Relaxed structures from a DFT study of interstitial Si at the C core of the basal 90° Shockley partial in SiC (P63mc)

They can include metastable forms and reference structures, such as a clean host or a free molecule. Learned potentials proposed many of the starting structures, and made any amorphous part.

The defect in the perfect supercell (C448Si449, charge -1), relaxed in r2SCAN:
897
Lattice="18.6574 -20.1532 -1.5388 18.6574 20.1532 1.5388 0 0 12.3107" pbc="T T T"
Si 17.77 -17.603 -0.002
C 17.768 -15.715 -0.007
Si 15.99 -15.097 -0.006
Si 21.33 -15.097 -0.003
C 15.992 -13.212 -0.004
C 21.326 -13.213 0
Si 14.214 -12.586 -0.003
Si 19.548 -12.583 -0.002
Si 24.878 -12.593 0.001
C 14.215 -10.693 -0.001
C 19.547 -10.691 0
C 24.876 -10.699 0.003
Si 10.66 -10.074 0
Si 15.992 -10.069 -0.001
Si 21.325 -10.07 0.001
Si 26.653 -10.079 0.005
C 10.66 -8.187 -0.001
C 15.991 -8.183 -0.001
C 21.323 -8.183 0.002
C 26.652 -8.19 0.006
Si 7.104 -7.558 -0.001
Si 12.436 -7.555 -0.001
Si 17.768 -7.553 0
Si 23.1 -7.555 0.003
Si 28.429 -7.563 0.009
C 7.102 -5.663 -0.003
C 12.436 -5.661 -0.002
C 17.767 -5.66 -0.001
C 23.099 -5.661 0.003
C 28.428 -5.667 0.009
Si 31.972 -5.063 0.017
Si 5.323 -5.039 -0.004
Si 10.658 -5.039 -0.003
Si 15.99 -5.038 -0.001
Si 21.322 -5.038 0.001
Si 26.653 -5.041 0.006
C 10.66 -3.151 -0.002
C 15.992 -3.151 0
C 21.324 -3.15 0.002
C 26.654 -3.152 0.006
C 31.989 -3.158 0.016
C 5.325 -3.148 -0.006
Si 3.545 -2.514 -0.017
Si 8.883 -2.52 -0.003
Si 14.215 -2.521 0
Si 19.547 -2.52 0.002
Si 24.878 -2.52 0.004
Si 30.208 -2.522 0.012
C 3.559 -0.615 -0.008
C 8.886 -0.625 -0.003
C 14.216 -0.628 0.001
C 19.549 -0.627 0.003
C 24.88 -0.626 0.004
C 30.212 -0.625 0.005
Si 10.662 -0.003 -0.001
Si 15.993 -0.005 0.002
Si 21.325 -0.003 0.003
Si 26.657 -0.002 0.004
Si 31.986 0.008 0.004
Si 18.656 -20.143 1.531
C 18.657 -18.253 1.529
Si 20.437 -17.624 1.532
C 15.102 -15.727 1.53
C 20.435 -15.729 1.531
Si 18.659 -15.101 1.533
C 13.326 -13.22 1.536
C 18.659 -13.214 1.536
C 23.989 -13.223 1.539
Si 16.882 -12.584 1.535
Si 22.214 -12.587 1.539
C 11.549 -10.698 1.539
C 16.882 -10.691 1.538
C 22.213 -10.694 1.541
Si 13.325 -10.072 1.538
Si 18.659 -10.069 1.539
Si 23.989 -10.074 1.542
C 7.994 -8.188 1.538
C 13.325 -8.184 1.538
C 18.657 -8.182 1.539
C 23.988 -8.186 1.542
C 29.312 -8.198 1.549
Si 9.77 -7.557 1.538
Si 15.102 -7.553 1.538
Si 20.434 -7.553 1.54
Si 25.765 -7.558 1.545
C 9.77 -5.662 1.536
C 15.102 -5.66 1.537
C 20.433 -5.66 1.54
C 25.764 -5.664 1.545
Si 7.992 -5.039 1.535
Si 13.325 -5.038 1.537
Si 18.657 -5.037 1.539
Si 23.988 -5.039 1.542
C 7.994 -3.15 1.534
C 13.326 -3.151 1.538
C 18.658 -3.15 1.54
C 23.989 -3.151 1.543
C 29.316 -3.155 1.549
Si 6.216 -2.519 1.531
Si 11.549 -2.52 1.537
Si 16.881 -2.52 1.539
Si 22.213 -2.52 1.541
Si 27.541 -2.521 1.545
C 0.887 -0.599 1.525
C 6.222 -0.623 1.534
C 11.551 -0.627 1.538
C 16.882 -0.627 1.541
C 22.214 -0.626 1.542
C 27.545 -0.626 1.543
C 32.882 -0.636 1.535
Si 2.675 0.012 1.53
Si 7.998 -0.001 1.536
Si 13.328 -0.004 1.54
Si 18.659 -0.004 1.542
Si 23.991 -0.002 1.542
Si 29.321 -0.001 1.543
Si 34.649 0.011 1.535
C 2.672 1.903 1.531
C 7.998 1.887 1.537
C 13.328 1.883 1.54
C 18.659 1.882 1.541
C 23.99 1.885 1.541
C 29.321 1.888 1.539
C 34.651 1.906 1.531
Si 4.45 2.527 1.534
Si 9.774 2.515 1.538
Si 15.104 2.511 1.541
Si 20.436 2.513 1.541
Si 25.766 2.517 1.54
Si 31.096 2.525 1.536
C 4.446 4.422 1.535
C 9.773 4.409 1.538
C 15.103 4.404 1.541
C 20.435 4.406 1.54
C 25.766 4.412 1.537
C 31.095 4.42 1.533
Si 7.997 5.037 1.538
Si 13.326 5.027 1.541
Si 18.658 5.027 1.541
Si 23.989 5.034 1.539
Si 29.317 5.04 1.536
C 7.996 6.925 1.54
C 13.324 6.914 1.544
C 18.658 6.913 1.543
C 23.989 6.922 1.54
C 29.318 6.929 1.537
Si 11.546 7.545 1.543
Si 16.88 7.541 1.545
Si 22.212 7.551 1.542
Si 27.541 7.559 1.539
C 11.541 9.435 1.547
C 22.212 9.444 1.544
C 27.541 9.453 1.54
Si 13.318 10.05 1.549
Si 18.658 10.055 1.547
Si 23.987 10.074 1.542
C 18.657 11.939 1.548
C 23.985 11.962 1.54
Si 20.432 12.585 1.542
C 20.419 14.478 1.537
Si 18.594 15.05 1.541
C 18.681 16.992 1.531
C 31.085 -5.677 1.559
Si 29.313 -5.045 1.552
Si 32.84 -2.536 1.577
C 16.88 9.432 1.55
C 13.309 11.928 1.552
Si 15.084 12.54 1.556
C 15.052 14.41 1.578
Si 16.758 16.595 1.753
Si 17.769 -17.624 3.068
C 17.768 -15.728 3.069
Si 15.991 -15.102 3.067
Si 21.324 -15.108 3.072
C 15.993 -13.215 3.072
C 21.324 -13.22 3.075
Si 14.215 -12.587 3.074
Si 19.548 -12.585 3.074
Si 24.878 -12.594 3.078
C 14.215 -10.694 3.077
C 19.548 -10.692 3.077
C 24.876 -10.7 3.081
Si 10.66 -10.075 3.077
Si 15.992 -10.069 3.076
Si 21.324 -10.07 3.079
Si 26.653 -10.079 3.083
C 10.66 -8.187 3.076
C 15.991 -8.183 3.077
C 21.323 -8.184 3.079
C 26.651 -8.191 3.084
Si 7.105 -7.558 3.076
Si 12.436 -7.555 3.076
Si 17.768 -7.553 3.077
Si 23.1 -7.555 3.081
Si 28.427 -7.563 3.088
C 7.103 -5.663 3.073
C 12.436 -5.662 3.075
C 17.768 -5.66 3.077
C 23.099 -5.661 3.081
C 28.425 -5.667 3.09
Si 31.965 -5.061 3.107
Si 5.325 -5.04 3.071
Si 10.659 -5.039 3.074
Si 15.991 -5.038 3.076
Si 21.323 -5.038 3.079
Si 26.651 -5.041 3.085
C 10.661 -3.151 3.075
C 15.992 -3.15 3.078
C 21.324 -3.15 3.08
C 26.653 -3.152 3.085
C 31.956 -3.165 3.109
C 5.326 -3.15 3.068
Si 3.549 -2.519 3.065
Si 8.884 -2.52 3.073
Si 14.215 -2.521 3.077
Si 19.547 -2.52 3.079
Si 24.877 -2.52 3.082
Si 30.194 -2.526 3.096
C 3.555 -0.621 3.068
C 8.887 -0.626 3.075
C 14.217 -0.627 3.079
C 19.548 -0.627 3.08
C 24.879 -0.626 3.082
C 30.21 -0.628 3.081
C 35.539 -0.635 3.06
Si 5.334 0.001 3.072
Si 10.663 -0.003 3.077
Si 15.994 -0.005 3.08
Si 21.325 -0.003 3.081
Si 26.655 -0.002 3.082
Si 31.988 -0.002 3.079
C 5.334 1.891 3.073
C 10.662 1.884 3.077
C 15.993 1.882 3.08
C 21.325 1.884 3.08
C 26.655 1.887 3.079
C 31.987 1.89 3.072
Si 7.111 2.519 3.075
Si 12.439 2.513 3.079
Si 17.77 2.511 3.08
Si 23.102 2.515 3.079
Si 28.431 2.519 3.077
Si 33.761 2.532 3.069
C 7.108 4.414 3.076
C 12.437 4.406 3.079
C 17.769 4.404 3.08
C 23.101 4.409 3.078
C 28.43 4.414 3.074
Si 5.333 5.042 3.075
Si 10.661 5.03 3.079
Si 15.992 5.026 3.08
Si 21.324 5.03 3.079
Si 26.653 5.037 3.076
Si 31.982 5.045 3.072
C 10.659 6.917 3.082
C 15.991 6.912 3.084
C 21.324 6.917 3.081
C 26.653 6.926 3.077
Si 14.213 7.541 3.084
Si 19.547 7.544 3.083
Si 8.884 7.553 3.08
Si 24.876 7.555 3.079
Si 30.206 7.562 3.076
C 8.881 9.447 3.083
C 14.21 9.43 3.089
C 19.547 9.435 3.087
C 24.876 9.45 3.08
Si 15.989 10.048 3.092
Si 10.657 10.066 3.086
Si 21.322 10.067 3.083
Si 26.652 10.076 3.078
C 15.982 11.93 3.102
C 21.321 11.955 3.082
Si 17.771 12.541 3.104
Si 12.433 12.576 3.091
Si 23.094 12.594 3.078
C 17.766 14.41 3.136
C 23.09 14.491 3.074
Si 21.305 15.109 3.068
C 21.308 17.007 3.062
Si 19.539 17.652 3.077
Si 15.942 14.952 3.169
C 15.88 16.888 3.27
C 18.658 -18.257 4.606
Si 20.437 -17.627 4.608
C 15.101 -15.724 4.602
C 20.434 -15.731 4.609
Si 18.658 -15.103 4.607
C 13.325 -13.219 4.612
C 18.659 -13.215 4.611
C 23.989 -13.224 4.615
Si 16.882 -12.583 4.611
Si 22.213 -12.589 4.614
C 11.549 -10.697 4.616
C 16.882 -10.691 4.615
C 22.212 -10.696 4.617
Si 13.325 -10.072 4.615
Si 18.659 -10.069 4.615
Si 23.989 -10.074 4.619
C 7.995 -8.189 4.615
C 13.325 -8.184 4.615
C 18.657 -8.182 4.616
C 23.987 -8.186 4.62
C 29.313 -8.196 4.628
Si 9.771 -7.557 4.615
Si 15.102 -7.554 4.615
Si 20.434 -7.553 4.617
Si 25.764 -7.558 4.623
C 9.771 -5.662 4.613
C 15.102 -5.66 4.615
C 20.434 -5.66 4.617
C 25.763 -5.663 4.624
C 31.08 -5.675 4.643
Si 7.994 -5.04 4.612
Si 13.325 -5.038 4.614
Si 18.657 -5.037 4.616
Si 23.987 -5.039 4.621
Si 29.31 -5.044 4.633
C 7.996 -3.151 4.61
C 13.326 -3.151 4.615
C 18.658 -3.15 4.618
C 23.989 -3.15 4.621
C 29.309 -3.154 4.633
Si 6.22 -2.519 4.607
Si 11.55 -2.521 4.614
Si 16.881 -2.52 4.617
Si 22.212 -2.52 4.62
Si 27.538 -2.521 4.626
Si 32.867 -2.529 4.634
C 0.89 -0.622 4.603
C 6.222 -0.624 4.609
C 11.551 -0.627 4.616
C 16.883 -0.627 4.619
C 22.214 -0.626 4.62
C 27.543 -0.626 4.621
C 32.874 -0.629 4.616
Si 2.667 0.003 4.607
Si 7.998 -0.002 4.613
Si 13.328 -0.005 4.617
Si 18.66 -0.004 4.619
Si 23.99 -0.002 4.62
Si 29.32 -0.001 4.619
Si 34.648 0.001 4.604
C 2.667 1.893 4.608
C 7.998 1.887 4.614
C 13.328 1.882 4.618
C 18.659 1.882 4.619
C 23.99 1.885 4.619
C 29.319 1.888 4.615
C 34.65 1.893 4.604
Si 4.444 2.522 4.611
Si 9.774 2.515 4.616
Si 15.104 2.511 4.619
Si 20.436 2.513 4.619
Si 25.766 2.517 4.617
Si 31.095 2.521 4.611
C 4.443 4.418 4.612
C 9.772 4.409 4.617
C 15.103 4.404 4.619
C 20.436 4.406 4.618
C 25.765 4.412 4.615
C 31.094 4.417 4.609
Si 7.997 5.036 4.615
Si 13.326 5.027 4.619
Si 18.658 5.027 4.619
Si 23.989 5.034 4.616
Si 29.317 5.04 4.612
C 7.996 6.924 4.618
C 13.324 6.914 4.623
C 18.659 6.913 4.622
C 23.989 6.922 4.618
C 29.318 6.928 4.615
Si 11.547 7.546 4.621
Si 16.881 7.54 4.624
Si 22.212 7.551 4.62
Si 27.541 7.558 4.616
C 11.543 9.437 4.625
C 16.881 9.43 4.631
C 22.212 9.445 4.621
C 27.542 9.453 4.617
Si 18.661 10.049 4.631
Si 13.319 10.053 4.628
Si 23.987 10.074 4.619
C 13.31 11.934 4.633
C 18.663 11.927 4.637
C 23.986 11.963 4.616
Si 20.432 12.582 4.621
C 20.432 14.481 4.618
Si 18.654 15.09 4.628
C 18.646 16.996 4.605
Si 15.085 12.54 4.657
C 15.059 14.411 4.698
Si 16.868 17.617 4.657
Si 17.768 -17.613 6.139
C 17.768 -15.72 6.144
Si 15.99 -15.094 6.139
Si 21.326 -15.105 6.147
C 15.993 -13.21 6.147
Si 19.548 -12.584 6.15
C 5.337 -3.151 6.145
Si 3.563 -2.519 6.14
C 3.559 -0.622 6.143
C 35.541 -0.622 6.139
Si 0.003 0.004 6.142
Si 5.335 0.001 6.147
C 5.333 1.89 6.149
C 31.984 1.893 6.149
Si 33.757 2.535 6.137
Si 31.981 5.047 6.146
C 21.322 17.003 6.143
Si 19.543 17.633 6.141
C 21.325 -13.217 6.151
Si 14.214 -12.585 6.151
Si 24.878 -12.593 6.154
C 14.215 -10.693 6.154
C 19.547 -10.691 6.154
C 24.877 -10.699 6.158
Si 10.66 -10.074 6.155
Si 15.992 -10.069 6.154
Si 21.324 -10.07 6.155
Si 26.653 -10.078 6.16
C 10.66 -8.186 6.154
C 15.991 -8.183 6.154
C 21.323 -8.183 6.156
C 26.651 -8.19 6.162
Si 7.107 -7.559 6.154
Si 12.436 -7.555 6.154
Si 17.768 -7.553 6.155
Si 23.099 -7.555 6.158
Si 28.428 -7.562 6.166
C 7.108 -5.664 6.151
C 12.436 -5.661 6.153
C 17.767 -5.66 6.154
C 23.099 -5.661 6.159
C 28.425 -5.666 6.17
Si 5.332 -5.041 6.15
Si 10.659 -5.039 6.152
Si 15.99 -5.038 6.154
Si 21.322 -5.037 6.157
Si 26.651 -5.041 6.164
Si 31.982 -5.047 6.176
C 10.661 -3.151 6.152
C 15.992 -3.151 6.155
C 21.324 -3.15 6.158
C 26.652 -3.152 6.165
C 31.983 -3.155 6.175
Si 8.884 -2.52 6.151
Si 14.215 -2.521 6.155
Si 19.547 -2.52 6.157
Si 24.877 -2.52 6.161
Si 30.208 -2.522 6.167
C 8.887 -0.626 6.151
C 14.216 -0.628 6.156
C 19.548 -0.627 6.158
C 24.879 -0.626 6.16
C 30.208 -0.625 6.159
Si 10.663 -0.003 6.154
Si 15.993 -0.005 6.157
Si 21.325 -0.003 6.159
Si 26.656 -0.001 6.16
Si 31.984 0.002 6.153
C 10.663 1.884 6.155
C 15.993 1.882 6.157
C 21.325 1.884 6.158
C 26.655 1.887 6.157
Si 7.11 2.519 6.152
Si 12.439 2.513 6.156
Si 17.77 2.511 6.158
Si 23.102 2.515 6.157
Si 28.431 2.519 6.154
C 7.108 4.414 6.153
C 12.437 4.406 6.157
C 17.769 4.404 6.157
C 23.101 4.409 6.155
C 28.43 4.415 6.151
Si 5.332 5.041 6.151
Si 10.661 5.032 6.157
Si 15.992 5.026 6.159
Si 21.324 5.03 6.157
Si 26.653 5.037 6.153
C 10.66 6.919 6.16
C 15.991 6.912 6.162
C 21.325 6.916 6.158
C 26.653 6.926 6.155
Si 14.214 7.544 6.162
Si 19.548 7.542 6.162
Si 8.884 7.554 6.158
Si 24.876 7.555 6.156
Si 30.205 7.562 6.153
C 8.882 9.448 6.161
C 14.213 9.436 6.167
C 19.551 9.432 6.167
C 24.877 9.45 6.157
Si 10.659 10.069 6.163
Si 15.994 10.051 6.173
Si 21.324 10.067 6.161
Si 26.652 10.076 6.156
C 15.994 11.933 6.182
C 21.324 11.956 6.16
Si 12.431 12.582 6.173
Si 17.768 12.575 6.166
Si 23.098 12.592 6.156
C 17.763 14.475 6.166
C 23.099 14.488 6.152
Si 15.983 15.092 6.189
Si 21.322 15.111 6.152
C 15.985 16.989 6.188
Si 18.675 -20.115 7.662
C 18.664 -18.232 7.679
Si 20.445 -17.614 7.684
C 15.097 -15.704 7.675
C 20.438 -15.721 7.687
Si 18.661 -15.094 7.681
C 13.323 -13.213 7.69
C 18.659 -13.21 7.688
C 23.99 -13.221 7.692
Si 16.881 -12.582 7.689
Si 22.214 -12.586 7.69
C 11.548 -10.695 7.694
C 16.881 -10.69 7.693
C 22.213 -10.693 7.694
Si 13.325 -10.071 7.693
Si 18.658 -10.069 7.693
Si 23.989 -10.073 7.696
C 7.995 -8.189 7.694
C 13.325 -8.184 7.693
C 18.657 -8.182 7.694
C 23.988 -8.186 7.698
C 29.318 -8.193 7.704
Si 9.771 -7.557 7.693
Si 15.102 -7.553 7.693
Si 20.434 -7.553 7.695
Si 25.764 -7.558 7.7
C 9.771 -5.663 7.691
C 15.102 -5.66 7.692
C 20.433 -5.66 7.695
C 25.762 -5.663 7.702
C 31.096 -5.667 7.716
Si 7.994 -5.04 7.691
Si 13.324 -5.038 7.692
Si 18.656 -5.037 7.694
Si 23.987 -5.039 7.698
Si 29.32 -5.043 7.708
C 7.998 -3.151 7.689
C 13.326 -3.151 7.693
C 18.658 -3.15 7.695
C 23.988 -3.15 7.699
C 29.322 -3.152 7.707
Si 6.222 -2.519 7.687
Si 11.549 -2.521 7.692
Si 16.881 -2.52 7.695
Si 22.212 -2.52 7.698
Si 27.544 -2.521 7.703
Si 32.886 -2.518 7.707
C 0.899 -0.624 7.674
C 6.225 -0.624 7.686
C 11.551 -0.627 7.694
C 16.882 -0.628 7.696
C 22.214 -0.626 7.698
C 27.545 -0.626 7.699
C 32.875 -0.617 7.692
Si 2.673 0.005 7.682
Si 8 -0.001 7.689
Si 13.328 -0.005 7.695
Si 18.659 -0.004 7.697
Si 23.991 -0.002 7.698
Si 29.32 0 7.697
Si 34.642 0.033 7.658
C 2.67 1.896 7.686
C 7.999 1.887 7.69
C 13.328 1.882 7.695
C 18.659 1.882 7.697
C 23.991 1.885 7.697
C 29.319 1.889 7.693
C 34.644 1.92 7.673
Si 4.447 2.524 7.688
Si 9.775 2.516 7.693
Si 15.104 2.511 7.696
Si 20.436 2.513 7.696
Si 25.767 2.517 7.695
Si 31.093 2.527 7.686
C 4.444 4.42 7.689
C 9.773 4.41 7.694
C 15.102 4.404 7.697
C 20.435 4.406 7.695
C 25.766 4.412 7.693
C 31.093 4.422 7.686
Si 7.997 5.037 7.692
Si 13.326 5.029 7.697
Si 18.658 5.026 7.697
Si 23.989 5.034 7.694
Si 29.316 5.041 7.689
C 7.996 6.925 7.695
C 13.325 6.916 7.7
C 18.658 6.911 7.699
C 23.99 6.922 7.695
C 29.317 6.93 7.692
Si 16.882 7.541 7.702
Si 11.549 7.55 7.699
Si 22.213 7.55 7.697
Si 27.541 7.559 7.694
C 11.549 9.445 7.702
C 16.884 9.432 7.708
C 22.214 9.444 7.698
C 27.541 9.453 7.695
Si 13.326 10.065 7.705
Si 18.66 10.06 7.703
Si 23.989 10.073 7.696
C 18.66 11.948 7.702
C 13.324 11.954 7.709
C 23.989 11.961 7.694
Si 15.103 12.58 7.715
Si 20.434 12.588 7.697
C 15.1 14.477 7.727
C 20.434 14.485 7.692
Si 18.654 15.106 7.695
C 18.659 17 7.672
Si 16.881 17.629 7.704
Si 17.778 -17.586 9.212
C 17.771 -15.704 9.221
Si 15.989 -15.094 9.222
Si 21.332 -15.095 9.224
C 15.991 -13.21 9.228
C 21.326 -13.211 9.228
Si 14.213 -12.584 9.23
Si 19.548 -12.582 9.229
Si 24.878 -12.592 9.232
C 14.214 -10.692 9.232
C 19.547 -10.69 9.232
C 24.877 -10.698 9.235
Si 10.659 -10.074 9.233
Si 15.992 -10.069 9.232
Si 21.324 -10.07 9.233
Si 26.654 -10.078 9.238
C 10.659 -8.186 9.232
C 15.991 -8.182 9.232
C 21.323 -8.183 9.234
C 26.652 -8.19 9.239
Si 7.105 -7.558 9.232
Si 12.436 -7.555 9.232
Si 17.768 -7.553 9.233
Si 23.1 -7.555 9.236
Si 28.429 -7.562 9.242
C 7.106 -5.664 9.23
C 12.436 -5.661 9.231
C 17.767 -5.66 9.232
C 23.098 -5.661 9.236
C 28.428 -5.666 9.243
Si 5.328 -5.041 9.23
Si 10.659 -5.039 9.231
Si 15.99 -5.038 9.232
Si 21.322 -5.038 9.235
Si 26.653 -5.041 9.24
C 5.336 -3.15 9.225
C 10.661 -3.151 9.231
C 15.992 -3.151 9.233
C 21.323 -3.15 9.236
C 26.655 -3.151 9.24
Si 3.561 -2.518 9.221
Si 8.884 -2.52 9.23
Si 14.215 -2.521 9.233
Si 19.547 -2.52 9.235
Si 24.878 -2.52 9.238
Si 30.215 -2.521 9.244
C 3.566 -0.618 9.219
C 8.886 -0.626 9.23
C 14.216 -0.628 9.234
C 19.548 -0.627 9.236
C 24.88 -0.626 9.238
C 30.212 -0.623 9.237
C 35.535 -0.568 9.191
Si 5.34 0.003 9.224
Si 10.663 -0.003 9.232
Si 15.994 -0.005 9.235
Si 21.325 -0.003 9.236
Si 26.657 -0.001 9.237
Si 31.983 0.011 9.226
C 5.338 1.893 9.226
C 10.662 1.884 9.232
C 15.993 1.882 9.235
C 21.325 1.884 9.236
C 26.656 1.887 9.235
C 31.985 1.902 9.225
Si 7.113 2.52 9.228
Si 12.439 2.513 9.234
Si 17.77 2.511 9.236
Si 23.102 2.515 9.235
Si 28.432 2.52 9.232
Si 33.749 2.568 9.2
C 7.11 4.415 9.23
C 12.437 4.407 9.234
C 17.769 4.404 9.235
C 23.101 4.409 9.233
C 28.431 4.415 9.229
Si 5.335 5.045 9.227
Si 10.661 5.033 9.233
Si 15.991 5.027 9.236
Si 21.324 5.03 9.234
Si 26.653 5.037 9.232
Si 31.977 5.055 9.223
C 10.66 6.921 9.236
C 15.991 6.913 9.239
C 21.325 6.917 9.236
C 26.654 6.926 9.233
Si 14.215 7.546 9.239
Si 19.548 7.543 9.236
Si 8.885 7.556 9.235
Si 24.877 7.555 9.234
Si 30.204 7.565 9.231
C 8.884 9.45 9.238
C 14.215 9.439 9.243
C 19.551 9.434 9.238
C 24.877 9.45 9.236
Si 10.661 10.071 9.241
Si 15.993 10.06 9.245
Si 21.325 10.067 9.236
Si 26.652 10.076 9.234
C 15.992 11.946 9.249
C 21.325 11.954 9.234
Si 12.439 12.59 9.248
Si 17.768 12.576 9.239
Si 23.1 12.592 9.232
C 17.767 14.47 9.227
C 23.103 14.487 9.227
Si 21.328 15.11 9.228
C 16.001 17.001 9.244
C 21.343 17.003 9.213
Si 19.57 17.624 9.192
Si 31.997 -5.047 9.256
C 31.999 -3.148 9.251
Si 15.996 15.107 9.261
Si 34.612 0.137 10.709
C 34.638 1.98 10.738
Si 18.674 15.084 10.747
C 18.703 16.96 10.694
Si 16.947 17.661 10.746
Si 18.731 -20.015 10.768
C 18.689 -18.172 10.761
Si 20.466 -17.584 10.763
C 15.102 -15.716 10.765
C 20.447 -15.703 10.765
Si 18.662 -15.093 10.765
C 13.325 -13.217 10.769
C 18.659 -13.209 10.768
C 23.99 -13.22 10.771
Si 16.881 -12.582 10.768
Si 22.214 -12.586 10.77
C 11.549 -10.697 10.772
C 16.881 -10.69 10.771
C 22.212 -10.694 10.773
Si 13.325 -10.071 10.771
Si 18.658 -10.068 10.772
Si 23.989 -10.074 10.774
C 7.994 -8.188 10.772
C 13.325 -8.184 10.771
C 18.657 -8.182 10.772
C 23.988 -8.186 10.775
C 29.315 -8.196 10.781
Si 9.77 -7.556 10.771
Si 15.102 -7.554 10.771
Si 20.434 -7.553 10.773
Si 25.765 -7.558 10.777
C 9.77 -5.662 10.769
C 15.102 -5.66 10.77
C 20.433 -5.66 10.773
C 25.764 -5.663 10.778
C 31.091 -5.673 10.785
Si 7.992 -5.039 10.769
Si 13.324 -5.038 10.77
Si 18.657 -5.037 10.772
Si 23.988 -5.039 10.775
Si 29.318 -5.044 10.781
C 7.995 -3.151 10.769
C 13.326 -3.151 10.771
C 18.658 -3.15 10.773
C 23.989 -3.151 10.776
C 29.323 -3.152 10.781
Si 6.218 -2.519 10.766
Si 11.549 -2.521 10.77
Si 16.881 -2.52 10.773
Si 22.213 -2.52 10.775
Si 27.545 -2.521 10.779
Si 32.871 -2.501 10.789
C 0.928 -0.569 10.751
C 6.222 -0.623 10.766
C 11.551 -0.627 10.771
C 16.882 -0.627 10.774
C 22.214 -0.626 10.775
C 27.546 -0.625 10.777
C 32.88 -0.599 10.773
Si 2.702 0.033 10.756
Si 7.998 -0.001 10.769
Si 13.328 -0.004 10.773
Si 18.66 -0.004 10.775
Si 23.991 -0.002 10.776
Si 29.323 0.001 10.775
C 2.684 1.92 10.764
C 7.999 1.888 10.769
C 13.327 1.882 10.773
C 18.659 1.882 10.774
C 23.991 1.885 10.774
C 29.322 1.89 10.771
Si 4.457 2.535 10.765
Si 9.775 2.516 10.771
Si 15.104 2.512 10.774
Si 20.436 2.513 10.774
Si 25.767 2.518 10.773
Si 31.096 2.527 10.768
C 4.45 4.428 10.766
C 9.773 4.41 10.771
C 15.102 4.404 10.774
C 20.435 4.407 10.773
C 25.766 4.412 10.771
C 31.096 4.422 10.765
Si 7.998 5.037 10.77
Si 13.326 5.029 10.774
Si 18.658 5.027 10.774
Si 23.989 5.034 10.772
Si 29.318 5.041 10.768
C 7.996 6.926 10.773
C 13.325 6.916 10.776
C 18.658 6.914 10.776
C 23.989 6.922 10.773
C 29.318 6.93 10.77
Si 16.881 7.542 10.778
Si 11.549 7.55 10.776
Si 22.212 7.551 10.774
Si 27.541 7.559 10.772
C 11.549 9.444 10.78
C 16.882 9.433 10.781
C 22.213 9.444 10.776
C 27.541 9.453 10.773
Si 13.326 10.065 10.782
Si 18.661 10.054 10.774
Si 23.988 10.073 10.775
C 18.663 11.933 10.77
C 13.326 11.953 10.785
C 23.987 11.962 10.773
Si 15.104 12.583 10.786
Si 20.437 12.58 10.773
C 15.11 14.476 10.801
C 20.446 14.473 10.764
Si 19.543 17.661 12.234
C 35.565 -0.388 12.263
Si 5.337 0.004 12.305
C 5.336 1.894 12.306
C 10.662 1.885 12.31
C 15.993 1.882 12.313
C 21.325 1.884 12.313
C 26.656 1.887 12.312
C 31.987 1.898 12.308
Si 7.112 2.52 12.308
Si 12.439 2.513 12.311
Si 17.77 2.512 12.313
Si 23.102 2.515 12.312
Si 28.432 2.52 12.31
Si 33.757 2.549 12.307
C 7.11 4.415 12.308
C 12.437 4.406 12.312
C 17.769 4.404 12.312
C 23.101 4.409 12.311
C 28.431 4.415 12.307
Si 5.335 5.045 12.307
Si 10.661 5.032 12.311
Si 15.992 5.026 12.313
Si 21.324 5.031 12.312
Si 26.653 5.037 12.309
Si 31.981 5.05 12.305
C 10.659 6.919 12.313
C 15.991 6.913 12.316
C 21.324 6.918 12.313
C 26.653 6.926 12.311
Si 14.214 7.543 12.316
Si 19.547 7.545 12.315
Si 8.884 7.555 12.313
Si 24.876 7.555 12.312
Si 30.205 7.563 12.309
C 8.883 9.449 12.315
C 14.212 9.435 12.32
C 19.548 9.436 12.317
C 24.876 9.45 12.313
Si 10.659 10.068 12.318
Si 15.991 10.054 12.321
Si 21.323 10.066 12.315
Si 26.652 10.076 12.312
C 15.99 11.938 12.324
C 21.322 11.952 12.314
Si 12.436 12.581 12.323
Si 17.775 12.554 12.306
Si 23.095 12.593 12.312
C 17.794 14.427 12.271
C 23.093 14.488 12.308
Si 21.311 15.111 12.309
C 15.984 16.996 12.297
C 21.324 17.004 12.293
Si 16.024 15.05 12.378
Si 17.41 18.303 12.935
